Relaxed structures: R-3c AlF3(10-14) on P3221 SiO2(01-11)

2 cells of AlF3(10-14) on 2 of SiO2(01-11), with [1-210] along [2-1-10]; the film is strained by +1.6% and −1.2% in the plane and −0.6% along its normal. The learned potential PET-MAD placed the film on the substrate, for up to three pairs of terminations. DFT then relaxed up to 6 Å on each side of the interface, with the rest of the substrate held and the rest of the film rigid, and the same atoms of each slab alone.

The interface (32 Al, 96 F, 72 O and 36 Si atoms), relaxed in r2SCAN+rVV10:
236
Lattice="4.874 0 0 0 13.6808 0 0 0 53.76" pbc="T T F"
O 3.545 5.478 7.005
O 1.108 12.318 7.005
O 1.809 3.472 7.804
O 4.245 10.313 7.804
Si 2.731 4.816 8.119
Si 0.294 11.656 8.119
O 4.761 1.616 8.269
O 2.324 8.456 8.269
Si 1.31 2.265 8.689
Si 3.747 9.106 8.689
O 2.303 0.99 8.818
O 4.74 7.83 8.818
O 1.646 5.864 8.908
O 4.083 12.705 8.908
Si 3.807 0.562 8.974
Si 1.37 7.403 8.974
O 3.58 4.306 9.477
O 1.143 11.146 9.477
O 1.1 2.708 10.25
O 3.537 9.549 10.25
O 4.152 0.84 10.92
O 1.715 7.68 10.92
Si 3.594 4.703 11.008
Si 1.157 11.543 11.008
O 4.586 5.973 11.292
O 2.149 12.813 11.292
Si 0.173 2.236 11.442
Si 2.61 9.077 11.442
O 2.179 5.136 11.643
O 4.616 11.976 11.643
O 4.017 3.386 11.871
Si 1.16 6.329 11.862
O 1.58 10.226 11.871
Si 3.597 13.17 11.862
O 1.107 1.922 12.697
O 3.544 8.762 12.697
O 1.107 6.646 13.438
O 3.544 13.487 13.438
Si 1.132 2.183 14.293
Si 3.569 9.024 14.293
O 4.112 5.115 14.441
O 1.675 11.955 14.441
O 2.092 3.444 14.613
O 4.529 10.285 14.613
Si 0.173 6.402 14.729
Si 2.61 13.242 14.729
O 4.529 2.519 14.844
O 2.092 9.36 14.844
O 1.675 0.849 15.016
O 4.112 7.689 15.016
Si 3.569 3.78 15.164
Si 1.132 10.621 15.164
O 1.107 6.158 16.019
O 3.544 12.998 16.019
O 3.544 4.042 16.759
O 1.107 10.882 16.759
Si 1.132 6.419 17.614
Si 3.569 13.259 17.614
O 1.675 2.51 17.763
O 4.112 9.351 17.763
O 4.529 0.84 17.935
O 2.092 7.68 17.935
Si 2.61 3.797 18.05
Si 0.173 10.638 18.05
O 4.529 6.755 18.165
O 2.092 13.595 18.165
O 1.675 5.085 18.337
O 4.112 11.925 18.337
Si 1.132 1.176 18.486
Si 3.569 8.016 18.486
O 3.544 3.553 19.341
O 1.107 10.393 19.341
O 1.107 1.437 20.081
O 3.544 8.277 20.081
Si 3.638 3.809 20.949
Si 1.104 10.651 20.94
O 4.036 13.576 20.972
Si 0.143 1.127 21.326
O 4.633 5.04 21.315
O 2.061 11.904 21.279
O 1.796 6.715 21.411
Si 2.658 8.082 21.421
O 4.49 10.991 21.453
O 2.186 4.128 21.564
O 1.623 9.298 21.637
O 4.159 2.456 21.666
Si 3.547 12.263 21.781
Si 1.204 5.332 22.001
O 1.069 0.736 22.58
O 3.711 8.107 22.633
O 3.632 12.6 23.363
O 1.094 5.385 23.625
Si 1.016 1.053 24.162
Si 3.713 8.176 24.238
O 1.835 11.017 24.249
O 1.874 2.414 24.385
O 3.856 4.081 24.4
O 4.346 1.403 24.527
O 4.692 9.377 24.714
Si 2.749 12.297 24.693
Si 3.378 2.634 24.843
Si 4.844 5.328 24.803
O 4.036 6.712 24.769
O 2.267 8.492 24.874
O 1.693 13.514 24.956
Si 1.321 9.765 25.114
O 3.661 12.037 25.983
O 0.364 5.088 26.331
F 3.276 2.578 26.493
F 1.525 10.317 26.6
F 0.702 1.441 26.935
F 0.557 8.089 26.922
F 4.245 10.206 27.715
Al 4.024 12.028 27.673
F 3.625 0.098 27.831
F 3.599 6.773 27.774
Al 4.476 5.191 27.889
Al 4.282 1.764 27.964
Al 4.212 8.461 28.005
F 4.761 3.48 28.203
F 0.61 12.278 28.697
F 2.659 8.799 28.828
F 2.755 2.146 28.883
F 0.874 5.736 28.928
F 2.991 11.727 29.098
F 3.217 4.905 29.239
F 0.288 1.39 29.478
F 0.25 8.269 29.486
F 2.242 0.115 30.279
F 1.256 10.38 30.309
Al 1.692 12.113 30.253
Al 1.779 1.847 30.354
F 1.316 3.581 30.369
Al 1.844 5.275 30.362
Al 1.778 8.673 30.389
F 2.337 6.985 30.457
F 3.235 2.239 31.349
F 3.243 9.135 31.336
F 0.303 12.506 31.303
F 0.364 5.674 31.356
F 2.789 11.839 31.727
F 2.817 4.955 31.818
F 0.835 1.583 31.879
F 0.824 8.432 31.881
F 3.713 0.278 32.83
Al 4.221 1.988 32.829
F 4.731 3.697 32.828
Al 4.222 5.408 32.829
F 3.713 7.118 32.83
Al 4.221 8.829 32.829
F 4.731 10.538 32.828
Al 4.222 12.248 32.829
F 2.774 2.411 33.827
F 0.795 5.828 33.828
F 2.774 9.251 33.827
F 0.795 12.669 33.828
F 0.336 1.712 34.31
F 3.232 5.133 34.31
F 0.336 8.553 34.31
F 3.232 11.974 34.31
F 2.294 0.418 35.308
Al 1.785 2.129 35.308
F 1.277 3.839 35.31
Al 1.784 5.549 35.309
F 2.294 7.258 35.308
Al 1.785 8.969 35.308
F 1.277 10.679 35.31
Al 1.784 12.39 35.309
F 3.232 2.549 36.308
F 0.337 5.972 36.307
F 3.232 9.389 36.308
F 0.337 12.812 36.307
F 0.795 1.854 36.79
F 2.773 5.273 36.79
F 0.795 8.694 36.79
F 2.773 12.114 36.79
F 3.713 0.559 37.79
Al 4.221 2.27 37.789
F 4.731 3.979 37.788
Al 4.222 5.69 37.788
F 3.713 7.4 37.79
Al 4.221 9.111 37.789
F 4.731 10.82 37.788
Al 4.222 12.53 37.788
F 2.774 2.693 38.786
F 0.795 6.11 38.788
F 2.774 9.533 38.786
F 0.795 12.95 38.788
F 0.336 1.994 39.27
F 3.232 5.415 39.27
F 0.336 8.834 39.27
F 3.232 12.255 39.27
F 2.294 0.7 40.268
Al 1.785 2.41 40.268
F 1.277 4.121 40.27
Al 1.784 5.831 40.269
F 2.294 7.54 40.268
Al 1.785 9.251 40.268
F 1.277 10.961 40.27
Al 1.784 12.672 40.269
F 3.248 2.828 41.254
F 0.322 6.243 41.263
F 3.248 9.668 41.254
F 0.322 13.084 41.263
F 0.823 2.13 41.778
F 2.752 5.563 41.777
F 0.823 8.97 41.778
F 2.752 12.404 41.777
F 3.695 0.854 42.721
Al 4.24 2.558 42.745
F 4.745 4.276 42.722
F 3.695 7.695 42.721
Al 4.24 9.398 42.745
F 4.745 11.117 42.722
Al 4.205 5.978 42.753
Al 4.205 12.818 42.753
F 2.826 3.035 43.73
F 2.826 9.876 43.73
F 0.729 6.449 43.76
F 0.729 13.289 43.76
F 0.288 2.281 44.291
F 3.283 5.699 44.299
F 0.288 9.121 44.291
F 3.283 12.54 44.299
F 2.288 0.996 45.015
F 1.252 4.418 45.022
F 2.288 7.837 45.015
F 1.252 11.258 45.022
Al 1.801 2.713 45.146
Al 1.801 9.553 45.146
Al 1.778 6.123 45.159
Al 1.778 12.963 45.159
F 2.353 2.889 46.687
F 1.371 6.276 46.741
F 2.353 9.729 46.687
F 1.371 13.117 46.741

The strained slab of R-3c AlF3(10-14) alone (32 Al and 96 F atoms), relaxed in r2SCAN+rVV10:
128
Lattice="4.874 0 0 0 13.6808 0 0 0 33.6" pbc="T T F"
F 0.152 1.43 6.75
F 3.441 4.855 6.747
F 0.159 8.27 6.75
F 3.419 11.685 6.752
Al 4.279 1.681 8.19
Al 4.177 5.104 8.192
Al 4.282 8.522 8.188
Al 4.173 11.94 8.19
F 4.755 3.405 8.283
F 3.699 6.827 8.286
F 4.757 10.245 8.283
F 3.704 13.664 8.283
F 2.749 2.118 9.039
F 0.836 5.535 9.038
F 2.753 8.958 9.038
F 0.831 12.368 9.039
F 0.388 1.369 9.628
F 3.187 4.794 9.626
F 0.39 8.211 9.627
F 3.188 11.633 9.628
F 2.304 0.124 10.611
Al 1.814 1.843 10.588
F 1.271 3.544 10.615
Al 1.764 5.263 10.592
F 2.305 6.966 10.613
Al 1.816 8.685 10.587
F 1.272 10.384 10.615
Al 1.763 12.104 10.592
F 3.269 2.257 11.561
F 0.312 5.681 11.566
F 3.269 9.096 11.562
F 0.309 12.523 11.565
F 0.818 1.573 12.083
F 2.756 4.995 12.094
F 0.821 8.417 12.084
F 2.757 11.831 12.091
F 3.719 0.276 13.071
Al 4.227 1.987 13.07
F 4.736 3.696 13.069
Al 4.227 5.407 13.07
F 3.719 7.117 13.071
Al 4.227 8.828 13.07
F 4.736 10.537 13.069
Al 4.227 12.247 13.07
F 2.78 2.41 14.068
F 0.8 5.827 14.07
F 2.78 9.25 14.068
F 0.8 12.667 14.07
F 0.342 1.711 14.552
F 3.237 5.132 14.551
F 0.342 8.551 14.552
F 3.237 11.972 14.551
F 2.299 0.417 15.549
Al 1.79 2.127 15.55
F 2.299 7.257 15.549
Al 1.79 8.968 15.55
F 1.282 3.838 15.551
Al 1.79 5.548 15.55
F 1.282 10.678 15.551
Al 1.79 12.389 15.55
F 3.237 2.548 16.549
F 0.343 5.971 16.548
F 3.237 9.388 16.549
F 0.343 12.811 16.548
F 0.8 1.853 17.031
F 2.779 5.272 17.031
F 0.8 8.693 17.031
F 2.779 12.113 17.031
F 3.719 0.558 18.031
Al 4.227 2.269 18.03
F 4.736 3.978 18.029
Al 4.227 5.689 18.03
F 3.719 7.399 18.031
Al 4.227 9.109 18.03
F 4.736 10.818 18.029
Al 4.227 12.529 18.03
F 2.78 2.691 19.028
F 0.8 6.109 19.029
F 2.78 9.532 19.028
F 0.8 12.949 19.029
F 0.342 1.993 19.511
F 3.237 5.414 19.511
F 0.342 8.833 19.511
F 3.237 12.254 19.511
F 2.299 0.699 20.509
Al 1.79 2.409 20.509
F 1.282 4.119 20.511
Al 1.79 5.83 20.51
F 2.299 7.539 20.509
Al 1.79 9.25 20.509
F 1.282 10.96 20.511
Al 1.79 12.67 20.51
F 3.253 2.827 21.496
F 0.328 6.242 21.505
F 3.253 9.667 21.496
F 0.328 13.082 21.505
F 0.829 2.128 22.019
F 2.757 5.562 22.019
F 0.829 8.969 22.019
F 2.757 12.402 22.019
F 3.7 0.853 22.962
Al 4.245 2.557 22.986
F 4.75 4.275 22.964
Al 4.211 5.976 22.995
F 3.7 7.694 22.962
Al 4.245 9.397 22.986
F 4.75 11.115 22.964
Al 4.211 12.817 22.995
F 2.831 3.034 23.972
F 0.735 6.447 24.001
F 2.831 9.875 23.972
F 0.735 13.288 24.001
F 0.294 2.28 24.532
F 3.288 5.698 24.541
F 0.294 9.12 24.532
F 3.288 12.539 24.541
F 2.293 0.995 25.256
F 1.257 4.416 25.264
F 2.293 7.836 25.256
F 1.257 11.257 25.264
Al 1.807 2.712 25.387
Al 1.783 6.122 25.4
Al 1.807 9.552 25.387
Al 1.783 12.962 25.4
F 2.358 2.887 26.929
F 2.358 9.728 26.929
F 1.377 6.275 26.983
F 1.377 13.115 26.983

The interface (32 Al, 96 F, 72 O and 36 Si atoms), relaxed in r2SCAN+rVV10:
236
Lattice="4.874 0 0 0 13.6808 0 0 0 53.76" pbc="T T F"
O 3.545 5.478 7.035
O 1.108 12.318 7.035
O 1.809 3.472 7.834
O 4.245 10.313 7.834
Si 2.731 4.816 8.149
Si 0.294 11.656 8.149
O 4.761 1.616 8.299
O 2.324 8.456 8.299
Si 1.31 2.265 8.719
Si 3.747 9.106 8.719
O 2.303 0.99 8.848
O 4.74 7.83 8.848
O 1.646 5.864 8.938
O 4.083 12.705 8.938
Si 3.807 0.562 9.004
Si 1.37 7.403 9.004
O 3.58 4.306 9.507
O 1.143 11.146 9.507
O 1.1 2.708 10.28
O 3.537 9.549 10.28
O 4.152 0.84 10.95
Si 3.594 4.703 11.038
O 1.715 7.68 10.95
Si 1.157 11.543 11.038
O 4.586 5.973 11.322
O 2.149 12.813 11.322
Si 0.173 2.236 11.472
Si 2.61 9.077 11.472
O 2.179 5.136 11.673
O 4.616 11.976 11.673
O 4.017 3.386 11.901
Si 1.16 6.329 11.892
O 1.58 10.226 11.901
Si 3.597 13.17 11.892
O 1.107 1.922 12.728
O 3.544 8.762 12.728
O 1.107 6.646 13.468
O 3.544 13.487 13.468
Si 1.132 2.183 14.323
Si 3.569 9.024 14.323
O 4.112 5.115 14.472
O 1.675 11.955 14.472
O 2.092 3.444 14.644
O 4.529 10.285 14.644
Si 0.173 6.402 14.759
Si 2.61 13.242 14.759
O 4.529 2.519 14.874
O 2.092 9.36 14.874
O 1.675 0.849 15.046
O 4.112 7.689 15.046
Si 3.569 3.78 15.194
Si 1.132 10.621 15.194
O 1.107 6.158 16.049
O 3.544 12.998 16.049
O 3.544 4.042 16.79
O 1.107 10.882 16.79
Si 1.132 6.419 17.645
Si 3.569 13.259 17.645
O 1.675 2.51 17.793
O 4.112 9.351 17.793
O 4.529 0.84 17.965
O 2.092 7.68 17.965
Si 2.61 3.797 18.08
Si 0.173 10.638 18.08
O 4.529 6.755 18.195
O 2.092 13.595 18.195
O 1.675 5.085 18.367
O 4.112 11.925 18.367
Si 1.132 1.176 18.516
Si 3.569 8.016 18.516
O 3.544 3.553 19.371
O 1.107 10.393 19.371
O 1.107 1.437 20.111
O 3.544 8.277 20.111
Si 3.55 3.807 20.971
Si 1.184 10.668 20.968
O 1.6 6.717 21.098
O 4.127 13.586 21.15
O 4.501 5.057 21.349
O 2.167 11.907 21.313
Si 0.18 1.198 21.388
Si 2.57 7.985 21.38
O 2.071 4.14 21.53
O 4.589 10.998 21.537
O 4.109 2.477 21.698
O 1.706 9.311 21.662
Si 1.109 5.393 21.892
Si 3.634 12.246 21.9
O 1.238 0.97 22.574
O 3.35 7.618 22.741
O 1.104 5.612 23.501
O 3.705 12.521 23.511
O 1.695 11.114 24.049
Si 1.203 1.282 24.147
O 0.064 9.072 24.051
Si 3.72 8.044 24.248
O 2.116 2.609 24.424
O 4.536 1.588 24.505
Si 2.604 12.307 24.692
Si 1.236 9.797 24.839
O 4.22 4.214 24.902
Si 0.363 5.504 24.948
O 1.758 13.668 24.893
Si 3.6 2.767 25
O 4.212 6.762 25.091
O 2.503 8.788 25.057
F 0.57 10.392 26.149
O 1.387 5.377 26.165
O 3.052 11.892 26.172
F 3.42 2.467 26.596
F 0.978 1.545 26.879
F 0.907 8.148 27.108
F 2.913 6.909 27.744
Al 2.038 5.341 27.778
Al 2.464 12.068 27.791
F 2.838 0.146 27.867
Al 2.238 1.849 27.952
F 1.787 3.611 28.013
F 2.096 10.287 27.962
Al 2.229 8.537 28.067
F 0.979 12.39 28.762
F 3.704 2.226 28.946
F 0.774 5.789 28.888
F 3.817 8.913 28.87
F 3.301 5.017 29.171
F 3.49 11.798 29.202
F 1.311 1.539 29.447
F 1.388 8.293 29.591
F 4.283 0.207 30.336
F 0.317 3.675 30.333
Al 4.657 5.368 30.337
Al 4.813 12.193 30.316
Al 4.716 1.946 30.378
Al 4.719 8.755 30.419
F 0.382 10.461 30.352
F 4.159 7.068 30.457
F 1.345 12.6 31.332
F 3.268 2.328 31.381
F 1.247 5.763 31.375
F 3.252 9.216 31.364
F 3.671 5.052 31.804
F 3.736 11.933 31.791
F 0.818 1.68 31.872
F 0.79 8.511 31.927
F 2.792 0.365 32.852
Al 2.283 2.075 32.852
F 1.774 3.785 32.854
Al 2.282 5.496 32.853
F 2.792 7.205 32.852
Al 2.283 8.915 32.852
F 1.774 10.626 32.854
Al 2.282 12.336 32.853
F 3.73 2.495 33.852
F 0.835 5.918 33.851
F 3.73 9.336 33.852
F 0.835 12.759 33.851
F 1.293 1.801 34.334
F 3.271 5.22 34.334
F 1.293 8.641 34.334
F 3.271 12.06 34.334
F 4.211 0.506 35.334
Al 4.719 2.217 35.333
F 0.355 3.926 35.332
Al 4.72 5.636 35.332
F 4.211 7.346 35.334
Al 4.719 9.057 35.333
F 0.355 10.766 35.332
Al 4.72 12.477 35.332
F 3.272 2.639 36.331
F 1.293 6.057 36.332
F 3.272 9.48 36.331
F 1.293 12.897 36.332
F 0.834 1.941 36.814
F 3.73 5.362 36.814
F 0.834 8.781 36.814
F 3.73 12.202 36.814
F 2.792 0.646 37.812
Al 2.283 2.357 37.812
F 1.774 4.067 37.814
Al 2.282 5.778 37.813
F 2.792 7.487 37.812
Al 2.283 9.197 37.812
F 1.774 10.908 37.814
Al 2.282 12.618 37.813
F 3.73 2.777 38.812
F 0.835 6.2 38.81
F 3.73 9.618 38.812
F 0.835 13.041 38.81
F 1.293 2.082 39.294
F 3.271 5.502 39.294
F 1.293 8.923 39.294
F 3.271 12.342 39.294
F 4.211 0.788 40.294
Al 4.719 2.499 40.292
F 0.355 4.208 40.292
Al 4.72 5.918 40.292
F 4.211 7.628 40.294
Al 4.719 9.339 40.292
F 0.355 11.048 40.292
Al 4.72 12.758 40.292
F 3.251 2.912 41.278
F 1.309 6.335 41.285
F 3.251 9.753 41.278
F 1.309 13.175 41.285
F 0.805 2.224 41.806
F 3.759 5.644 41.805
F 0.805 9.064 41.806
F 3.759 12.484 41.805
F 2.806 0.941 42.755
Al 2.263 2.643 42.775
F 1.763 4.361 42.751
Al 2.304 6.064 42.778
F 2.806 7.781 42.755
Al 2.263 9.483 42.775
F 1.763 11.201 42.751
Al 2.304 12.904 42.778
F 3.686 3.116 43.742
F 3.686 9.957 43.742
F 0.89 6.538 43.764
F 0.89 13.378 43.764
F 1.338 2.375 44.328
F 3.238 5.796 44.326
F 1.338 9.215 44.328
F 3.238 12.636 44.326
F 4.214 1.089 45.08
F 0.384 4.506 45.059
F 4.214 7.929 45.08
F 0.384 11.347 45.059
Al 4.683 2.812 45.174
Al 4.754 6.219 45.19
Al 4.683 9.652 45.174
Al 4.754 13.059 45.19
F 3.97 3.056 46.641
F 3.97 9.896 46.641
F 0.493 6.41 46.708
F 0.493 13.251 46.708

The strained slab of R-3c AlF3(10-14) alone (32 Al and 96 F atoms), relaxed in r2SCAN+rVV10:
128
Lattice="4.874 0 0 0 13.6808 0 0 0 33.6" pbc="T T F"
F 1.459 1.531 6.795
F 3.036 4.947 6.76
F 1.466 8.371 6.79
F 3.042 11.784 6.759
Al 2.229 1.77 8.228
Al 2.324 5.192 8.218
Al 2.23 8.61 8.225
Al 2.326 12.03 8.216
F 2.806 0.071 8.313
F 1.756 3.492 8.328
F 2.809 6.913 8.315
F 1.754 10.33 8.326
F 3.763 2.199 9.072
F 0.799 5.628 9.069
F 3.764 9.042 9.068
F 0.8 12.468 9.063
F 3.319 4.877 9.646
F 3.321 11.717 9.644
F 1.247 1.459 9.665
F 1.244 8.295 9.658
F 4.198 0.213 10.645
Al 4.694 1.93 10.623
F 0.359 3.631 10.65
Al 4.737 5.35 10.62
F 4.2 7.053 10.645
Al 4.694 8.77 10.621
F 0.356 10.473 10.643
Al 4.74 12.192 10.616
F 3.241 2.348 11.595
F 1.315 5.769 11.596
F 3.24 9.183 11.592
F 1.317 12.605 11.594
F 0.81 1.659 12.121
F 3.747 5.076 12.12
F 0.81 8.501 12.12
F 3.745 11.923 12.112
F 2.788 0.363 13.101
Al 2.279 2.074 13.101
F 1.771 3.784 13.103
Al 2.279 5.495 13.101
F 2.788 7.204 13.101
Al 2.279 8.914 13.101
F 1.771 10.624 13.103
Al 2.279 12.335 13.101
F 3.726 2.494 14.101
F 0.832 5.917 14.099
F 3.726 9.334 14.101
F 0.832 12.758 14.099
F 1.289 1.799 14.582
F 3.267 5.218 14.583
F 1.289 8.64 14.582
F 3.267 12.059 14.583
F 4.208 0.505 15.582
Al 4.716 2.215 15.581
F 0.351 3.924 15.581
Al 4.716 5.635 15.581
F 4.208 7.345 15.582
Al 4.716 9.056 15.581
F 0.351 10.765 15.581
Al 4.716 12.475 15.581
F 3.269 2.638 16.579
F 1.289 6.055 16.581
F 3.269 9.478 16.579
F 1.289 12.896 16.581
F 0.83 1.939 17.062
F 3.726 5.36 17.062
F 0.83 8.78 17.062
F 3.726 12.201 17.062
F 2.788 0.645 18.06
Al 2.279 2.356 18.061
F 1.771 4.066 18.062
Al 2.279 5.776 18.061
F 2.788 7.485 18.06
Al 2.279 9.196 18.061
F 1.771 10.906 18.062
Al 2.279 12.617 18.061
F 3.726 2.776 19.061
F 0.832 6.199 19.059
F 3.726 9.616 19.061
F 0.832 13.039 19.059
F 1.289 2.081 19.542
F 3.267 5.5 19.542
F 1.289 8.921 19.542
F 3.267 12.341 19.542
F 4.208 0.786 20.542
Al 4.716 2.497 20.541
F 0.351 4.206 20.54
Al 4.716 5.917 20.541
F 4.208 7.627 20.542
Al 4.716 9.338 20.541
F 0.351 11.047 20.54
Al 4.716 12.757 20.541
F 3.247 2.911 21.527
F 1.305 6.334 21.533
F 3.247 9.751 21.527
F 1.305 13.174 21.533
F 0.801 2.222 22.054
F 3.755 5.643 22.053
F 0.801 9.063 22.054
F 3.755 12.483 22.053
F 2.803 0.94 23.003
Al 2.259 2.641 23.023
F 1.76 4.36 23
Al 2.3 6.062 23.027
F 2.803 7.78 23.003
Al 2.259 9.482 23.023
F 1.76 11.2 23
Al 2.3 12.903 23.027
F 3.682 3.115 23.99
F 0.887 6.537 24.012
F 3.682 9.956 23.99
F 0.887 13.377 24.012
F 1.335 2.374 24.577
F 3.235 5.794 24.575
F 1.335 9.214 24.577
F 3.235 12.635 24.575
F 4.211 1.087 25.329
F 0.381 4.505 25.308
F 4.211 7.928 25.329
F 0.381 11.345 25.308
Al 4.68 2.811 25.422
Al 4.751 6.218 25.438
Al 4.68 9.651 25.422
Al 4.751 13.058 25.438
F 3.967 3.055 26.89
F 3.967 9.895 26.89
F 0.49 6.409 26.956
F 0.49 13.249 26.956

The strained slab of R-3c AlF3(10-14) alone (32 Al and 96 F atoms), relaxed in r2SCAN+rVV10:
128
Lattice="4.874 0 0 0 13.6808 0 0 0 33.6" pbc="T T F"
F 1.26 1.307 6.726
F 2.837 4.717 6.708
F 1.289 8.135 6.712
F 2.84 11.551 6.707
Al 2.015 1.058 8.165
Al 2.114 4.474 8.162
Al 2.02 7.894 8.162
Al 2.115 11.315 8.161
F 2.6 2.753 8.262
F 1.539 6.174 8.259
F 2.59 9.594 8.267
F 1.541 13.015 8.26
F 3.545 0.623 9.011
F 0.588 4.037 9.01
F 3.545 7.455 9.011
F 0.588 10.88 9.009
F 1.032 1.356 9.602
F 3.103 4.781 9.595
F 1.029 8.201 9.593
F 3.106 11.621 9.593
Al 4.479 0.89 10.563
F 3.988 2.608 10.589
Al 4.526 4.31 10.561
F 0.148 6.027 10.587
Al 4.481 7.729 10.561
F 3.991 9.449 10.58
Al 4.529 11.152 10.561
F 0.15 12.87 10.578
F 3.025 0.473 11.535
F 1.104 3.894 11.535
F 3.029 7.308 11.537
F 1.106 10.73 11.534
F 0.597 1.163 12.059
F 3.528 4.588 12.054
F 0.599 8.003 12.058
F 3.533 11.417 12.057
Al 2.065 0.745 13.043
F 2.574 2.456 13.043
Al 2.065 4.165 13.044
F 1.557 5.875 13.045
Al 2.065 7.586 13.043
F 2.574 9.296 13.043
Al 2.065 11.005 13.044
F 1.557 12.716 13.045
F 3.512 0.325 14.043
F 0.618 3.742 14.041
F 3.512 7.165 14.043
F 0.618 10.583 14.041
F 1.075 1.02 14.525
F 3.054 4.441 14.525
F 1.075 7.86 14.525
F 3.054 11.281 14.525
Al 4.502 0.604 15.524
F 3.994 2.314 15.525
Al 4.502 4.024 15.523
F 0.137 5.735 15.523
Al 4.502 7.444 15.524
F 3.994 9.155 15.525
Al 4.502 10.865 15.523
F 0.137 12.575 15.523
F 3.055 0.181 16.521
F 1.075 3.604 16.523
F 3.055 7.021 16.521
F 1.075 10.444 16.523
F 0.617 0.88 17.005
F 3.512 4.299 17.005
F 0.617 7.72 17.005
F 3.512 11.139 17.005
Al 2.065 0.463 18.003
F 2.574 2.174 18.003
Al 2.065 3.883 18.003
F 1.557 5.594 18.005
Al 2.065 7.304 18.003
F 2.574 9.014 18.003
Al 2.065 10.723 18.003
F 1.557 12.434 18.005
F 3.512 0.043 19.003
F 0.618 3.46 19.001
F 3.512 6.883 19.003
F 0.618 10.301 19.001
F 1.075 0.738 19.485
F 3.054 4.159 19.485
F 1.075 7.578 19.485
F 3.054 10.999 19.485
Al 4.502 0.322 20.483
F 3.994 2.033 20.485
Al 4.502 3.743 20.483
F 0.137 5.453 20.483
Al 4.502 7.162 20.483
F 3.994 8.873 20.485
Al 4.502 10.583 20.483
F 0.137 12.293 20.483
F 1.075 3.32 21.485
F 3.036 6.746 21.465
F 1.075 10.161 21.485
F 3.036 13.586 21.465
F 0.6 0.606 21.986
F 3.55 4.027 21.997
F 0.6 7.446 21.986
F 3.55 10.867 21.997
F 2.59 1.882 22.937
F 1.538 5.308 22.937
F 2.59 8.722 22.937
F 1.538 12.148 22.937
Al 2.055 0.178 22.96
Al 2.082 3.602 22.968
Al 2.055 7.019 22.96
Al 2.082 10.443 22.968
F 3.485 6.54 23.922
F 3.485 13.38 23.922
F 0.694 3.135 23.998
F 0.694 9.975 23.998
F 1.132 0.449 24.505
F 3.004 3.875 24.523
F 1.132 7.289 24.505
F 3.004 10.715 24.523
F 4.015 1.734 25.239
F 4.015 8.574 25.239
F 0.164 5.153 25.254
F 0.164 11.993 25.254
Al 4.481 0.012 25.352
Al 4.502 3.453 25.392
Al 4.481 6.852 25.352
Al 4.502 10.294 25.392
F 3.818 6.644 26.835
F 3.818 13.484 26.835
F 4.83 3.321 27.006
F 4.83 10.161 27.006
